Relaxed structures: Pm-3m ScPd3(100) on Pm-3m SrTiO3(100)

1 cell of ScPd3(100) on 1 of SrTiO3(100), with [001] along [010]; the film is strained by −1.6% and −1.6% in the plane and +1.9% along its normal. The learned potential PET-MAD placed the film on the substrate, for up to three pairs of terminations. DFT then relaxed up to 6 Å on each side of the interface, with the rest of the substrate held and the rest of the film rigid, and the same atoms of each slab alone.

The interface (15 O, 9 Pd, 3 Sc, 5 Sr and 5 Ti atoms), relaxed in r2SCAN+rVV10:
37
Lattice="3.902 0 0 0 3.902 0 0 0 43.2" pbc="T T F"
O 1.948 1.948 6.717
Sr 0.004 0.002 6.925
Ti 1.952 1.952 8.617
O 3.901 1.949 8.662
O 1.95 3.9 8.662
O 1.95 1.949 10.628
Sr 0.002 0.001 10.67
O 1.951 0 12.563
O 0 1.951 12.563
Ti 1.951 1.951 12.563
Sr 0 0 14.514
O 1.951 1.951 14.514
O 1.951 0 16.465
O 0 1.951 16.465
Ti 1.951 1.951 16.465
Sr 0 0 18.416
O 1.951 1.951 18.416
O 0 1.949 20.379
Ti 1.95 1.952 20.357
O 1.951 3.901 20.379
Sr 3.901 0 22.252
O 1.952 1.949 22.332
Ti 1.949 1.947 24.297
O 3.898 1.924 24.337
O 1.935 3.893 24.337
Sc 0.013 0.017 25.956
Pd 1.961 1.961 26.78
Pd 1.961 0.009 28.528
Pd 0.01 1.96 28.528
Sc 0.01 0.009 30.491
Pd 1.962 1.96 30.553
Pd 1.961 0.009 32.521
Pd 0.011 1.96 32.522
Pd 1.96 1.961 34.516
Sc 0.011 0.008 34.586
Pd 1.959 0.009 36.487
Pd 0.009 1.96 36.487

The strained slab of Pm-3m ScPd3(100) alone (9 Pd and 3 Sc atoms), relaxed in r2SCAN+rVV10:
12
Lattice="3.902 0 0 0 3.902 0 0 0 23.04" pbc="T T F"
Pd 1.961 1.951 6.549
Sc 0.01 0 6.658
Pd 1.961 0 8.517
Pd 0.01 1.951 8.517
Sc 0.01 0 10.546
Pd 1.961 1.951 10.543
Pd 1.961 0 12.533
Pd 0.01 1.951 12.534
Pd 1.96 1.953 14.528
Sc 0.01 0 14.598
Pd 1.959 0.001 16.499
Pd 0.009 1.951 16.499

The interface (15 O, 9 Pd, 3 Sc, 5 Sr and 5 Ti atoms), relaxed in r2SCAN+rVV10:
37
Lattice="3.902 0 0 0 3.902 0 0 0 43.2" pbc="T T F"
O 1.989 0.035 6.596
O 0.046 1.979 6.602
Ti 1.89 1.905 6.69
Sr 3.867 3.886 8.43
O 1.97 1.957 8.53
O 1.979 0.001 10.481
Ti 1.908 1.948 10.498
O 0.022 1.952 10.481
Sr 0 0 12.42
O 1.951 1.951 12.42
O 1.951 0 14.371
O 0 1.951 14.371
Ti 1.951 1.951 14.371
Sr 0 0 16.322
O 1.951 1.951 16.322
O 1.951 0 18.273
O 0 1.951 18.273
Ti 1.951 1.951 18.273
Sr 3.901 0 20.181
O 1.951 1.951 20.247
O 1.951 0 22.192
O 0 1.951 22.192
Ti 1.95 1.952 22.171
Sr 0 0 23.907
O 1.951 1.951 24.247
Sc 1.951 1.951 26.288
Pd 0 0 26.759
Pd 1.951 0 28.568
Pd 0 1.951 28.568
Sc 1.951 1.951 30.532
Pd 0.001 0 30.581
Pd 1.952 0 32.55
Pd 0 1.951 32.55
Pd 3.901 0.002 34.544
Sc 1.952 1.951 34.614
Pd 1.95 0 36.516
Pd 3.9 1.952 36.516

The interface (15 O, 9 Pd, 3 Sc, 5 Sr and 5 Ti atoms), relaxed in r2SCAN+rVV10:
37
Lattice="3.902 0 0 0 3.902 0 0 0 43.2" pbc="T T F"
O 1.948 1.948 6.766
Sr 0.004 0.002 6.974
O 3.901 1.949 8.712
Ti 1.952 1.952 8.666
O 1.95 3.9 8.711
Sr 0.002 0.001 10.72
O 1.95 1.949 10.677
O 1.951 0 12.612
O 0 1.951 12.612
Ti 1.951 1.951 12.612
Sr 0 0 14.563
O 1.951 1.951 14.563
O 1.951 0 16.514
O 0 1.951 16.514
Ti 1.951 1.951 16.514
Sr 0 0 18.465
O 1.951 1.951 18.465
O 0.001 1.95 20.407
Ti 1.948 1.955 20.401
O 1.952 3.9 20.407
Sr 3.899 0.001 22.393
O 1.951 1.951 22.357
O 1.951 0.001 24.231
O 0 1.953 24.231
Ti 1.945 1.949 24.255
Pd 3.878 1.948 26.477
Pd 1.927 3.899 26.476
Sc 3.879 3.9 28.438
Pd 1.93 1.949 28.478
Pd 3.88 1.949 30.463
Pd 1.929 3.9 30.463
Sc 3.881 3.899 32.437
Pd 1.929 1.95 32.458
Pd 3.88 1.948 34.48
Pd 1.928 3.899 34.479
Pd 1.927 1.946 36.427
Sc 3.881 3.9 36.459

The strained slab of Pm-3m ScPd3(100) alone (9 Pd and 3 Sc atoms), relaxed in r2SCAN+rVV10:
12
Lattice="3.902 0 0 0 3.902 0 0 0 23.04" pbc="T T F"
Pd 3.875 1.949 6.522
Pd 1.924 3.9 6.522
Pd 1.924 1.949 8.476
Sc 3.875 3.9 8.49
Pd 3.875 1.949 10.493
Pd 1.924 3.9 10.493
Pd 1.924 1.95 12.499
Sc 3.876 3.899 12.478
Pd 3.875 1.948 14.521
Pd 1.924 3.899 14.52
Pd 1.922 1.946 16.469
Sc 3.876 3.9 16.5
